Relaxed surfaces of Mg2CdTe3 (Cc)

Miller indices refer to the conventional cell with roughly a = 8.0 Å, b = 13.9 Å, c = 8.0 Å, beta = 109.5°. A slab's termination, or an adsorbate's site, needn't be the most stable one. Unless it was free, the lattice is the bulk crystal's, which may come from another functional.

A (010) slab with H added as an adsorbate (Cd4HMg8Te12), relaxed in r2SCAN with the first 16 atoms held:
25
Lattice="7.9521 0 0 2.6518 7.5031 0 0 0 25.8696" pbc="T T F"
Te 8.02 2.822 5.765
Te 5.339 6.62 5.767
Mg 0.3 0.208 6.518
Cd 5.637 3.984 6.553
Mg 9.208 3.69 8.111
Mg 6.545 7.446 8.117
Te 3.883 2.741 8.34
Te 9.178 6.489 8.266
Te 7.874 2.79 10.446
Te 5.27 6.504 10.467
Mg 5.22 3.701 10.613
Cd 10.533 7.445 10.603
Cd 9.207 3.694 12.767
Mg 6.546 7.453 12.756
Te 3.944 2.753 12.902
Te 9.2 6.542 12.924
Te 5.193 6.444 14.955
Te 7.878 2.732 15.133
Mg 10.549 7.42 15.235
Mg 5.219 3.654 15.264
Mg 1.722 3.878 16.859
Cd 3.769 0.206 17.158
Te 4.091 2.912 17.679
Te 9.837 6.433 17.747
H 7.96 6.83 17.803

A (010) slab with H added as an adsorbate (Cd4HMg8Te12, net moment 1 μB), relaxed in r2SCAN with the first 16 atoms held:
25
Lattice="7.9521 0 0 2.6518 7.5031 0 0 0 25.8696" pbc="T T F"
Te 8.02 2.822 5.765
Te 5.339 6.62 5.767
Mg 0.3 0.208 6.518
Cd 5.637 3.984 6.553
Mg 9.208 3.69 8.111
Mg 6.545 7.446 8.117
Te 3.883 2.741 8.34
Te 9.178 6.489 8.266
Te 7.874 2.79 10.446
Te 5.27 6.504 10.467
Mg 5.22 3.701 10.613
Cd 10.533 7.445 10.603
Cd 9.207 3.694 12.767
Mg 6.546 7.453 12.756
Te 3.944 2.753 12.902
Te 9.2 6.542 12.924
Te 7.739 2.809 15.101
Te 5.192 6.606 15.052
Mg 7.836 0.007 15.27
Mg 5.092 3.81 15.259
H 3.158 4.027 15.695
Mg 1.572 4.105 16.736
Cd 4.303 0.273 16.84
Te 3.959 2.892 17.737
Te 9.331 6.668 17.662

A (010) slab with H added as an adsorbate (Cd4HMg8Te12, net moment 1 μB), relaxed in r2SCAN with the first 16 atoms held:
25
Lattice="7.9521 0 0 2.6518 7.5031 0 0 0 25.8696" pbc="T T F"
Te 8.02 2.822 5.765
Te 5.339 6.62 5.767
Mg 0.3 0.208 6.518
Cd 5.637 3.984 6.553
Mg 9.208 3.69 8.111
Mg 6.545 7.446 8.117
Te 3.883 2.741 8.34
Te 9.178 6.489 8.266
Te 7.874 2.79 10.446
Te 5.27 6.504 10.467
Mg 5.22 3.701 10.613
Cd 10.533 7.445 10.603
Cd 9.207 3.694 12.767
Mg 6.546 7.453 12.756
Te 3.944 2.753 12.902
Te 9.2 6.542 12.924
Te 5.224 6.342 15.013
Te 7.958 2.684 15.131
Mg 5.287 3.521 15.275
Mg 2.626 7.378 15.273
H 4.855 1.57 15.609
Cd 4.438 0.042 16.688
Mg 1.692 3.917 16.887
Te 4.044 2.768 17.719
Te 9.444 6.511 17.667

A (010) slab with H added as an adsorbate (Cd4HMg8Te12, net moment 1 μB), relaxed in r2SCAN with the first 16 atoms held:
25
Lattice="7.9521 0 0 2.6518 7.5031 0 0 0 25.8696" pbc="T T F"
Te 8.02 2.822 5.765
Te 5.339 6.62 5.767
Mg 0.3 0.208 6.518
Cd 5.637 3.984 6.553
Mg 9.208 3.69 8.111
Mg 6.545 7.446 8.117
Te 3.883 2.741 8.34
Te 9.178 6.489 8.266
Te 7.874 2.79 10.446
Te 5.27 6.504 10.467
Mg 5.22 3.701 10.613
Cd 10.533 7.445 10.603
Cd 9.207 3.694 12.767
Mg 6.546 7.453 12.756
Te 3.944 2.753 12.902
Te 9.2 6.542 12.924
Te 5.018 6.615 15.005
Te 7.913 2.893 15.185
Mg 5.259 3.853 15.23
Mg 7.619 0.091 15.302
Cd 4.573 0.645 15.974
Mg 1.856 3.85 16.907
Te 4.247 2.883 17.639
Te 9.766 6.438 17.926
H 8.107 6.58 18.004
